Relaxed surfaces of Ga2NC (P-4m2)

Miller indices refer to the conventional cell with roughly a = 3.1 Å, c = 5.0 Å. A slab's termination, or an adsorbate's site, needn't be the most stable one. Unless it was free, the lattice is the bulk crystal's, which may come from another functional.

A (100) slab (10 C, 20 Ga and 10 N atoms), relaxed in r2SCAN:
40
Lattice="3.1225 0 0 0 9.7896 0 0 0 29.5525" pbc="T T F"
Ga 1.561 0.212 7.213
N 0 8.977 7.241
C 1.561 2.002 7.967
Ga 0 3.07 8.014
N 0 4.787 8.726
Ga 0 8.436 9.05
Ga 1.561 5.604 9.179
Ga 1.561 1.381 9.992
C 1.561 7.366 10.039
N 0 0.232 10.173
C 1.561 7.659 11.39
C 1.561 2.693 11.482
Ga 0 3.793 11.776
Ga 0 9.02 11.802
N 0 5.213 13.058
Ga 1.561 6.418 13.113
Ga 1.561 1.586 13.239
N 0 0.382 13.301
Ga 0 4.056 14.748
C 1.561 7.647 14.699
Ga 0 8.951 14.805
C 1.561 2.752 14.853
N 0 5.277 16.252
Ga 1.561 6.481 16.313
Ga 1.561 1.523 16.44
N 0 0.318 16.494
Ga 0 4.126 17.75
Ga 0 8.688 17.777
C 1.561 7.588 18.071
C 1.561 2.764 18.163
N 0 5.127 19.38
C 1.561 2.471 19.514
Ga 1.561 6.276 19.56
Ga 1.561 0.709 20.374
Ga 0 3.542 20.503
N 0 9.682 20.827
Ga 0 7.965 21.539
C 1.561 6.897 21.586
N 0 4.082 22.311
Ga 1.561 5.107 22.34

A (100) slab (5 C, 10 Ga and 5 N atoms), relaxed in r2SCAN with the first 8 atoms held:
20
Lattice="3.1225 0 0 0 4.8948 0 0 0 27.9912" pbc="T T F"
N 0 0 11.654
Ga 1.561 1.165 11.654
C 1.561 2.447 13.215
Ga 0 3.729 13.215
N 0 0 14.776
Ga 1.561 1.165 14.776
C 1.561 2.447 16.337
Ga 0 3.729 16.337
C 1.561 2.45 7.058
Ga 0 3.484 7.25
Ga 1.561 1.112 8.476
N 0 4.875 8.54
C 1.561 2.433 10.058
Ga 0 3.71 10.14
Ga 1.561 1.182 17.905
N 0 4.885 17.912
C 1.561 2.435 19.518
Ga 0 3.724 19.538
Ga 1.561 0.992 20.851
N 0 0.038 21.057

A (201) slab (7 C, 14 Ga and 7 N atoms), relaxed in r2SCAN with the first 10 atoms held:
28
Lattice="3.1225 0 0 0 10.2756 0 0 0 23.9624" pbc="T T F"
Ga 0 2.13 10.334
N 0 8.378 10.689
Ga 1.561 9.488 11.043
C 1.561 5.572 11.432
Ga 0 6.793 11.822
N 0 2.766 12.176
Ga 1.561 3.876 12.53
C 1.561 10.235 12.92
Ga 0 1.181 13.309
N 0 7.429 13.663
Ga 0 1.591 7.556
N 0 7.939 7.553
Ga 1.561 8.912 7.694
C 1.561 0.502 8.364
N 0 3.233 8.684
Ga 1.561 4.244 8.89
Ga 0 7.049 9.241
C 1.561 0.854 9.723
C 1.561 5.832 9.938
Ga 1.561 8.556 14.031
C 1.561 4.547 14.438
Ga 0 5.789 14.843
N 0 1.767 15.315
Ga 1.561 2.869 15.33
C 1.561 9.193 16.083
Ga 0 10.254 16.057
N 0 6.389 16.676
Ga 1.561 7.374 16.776
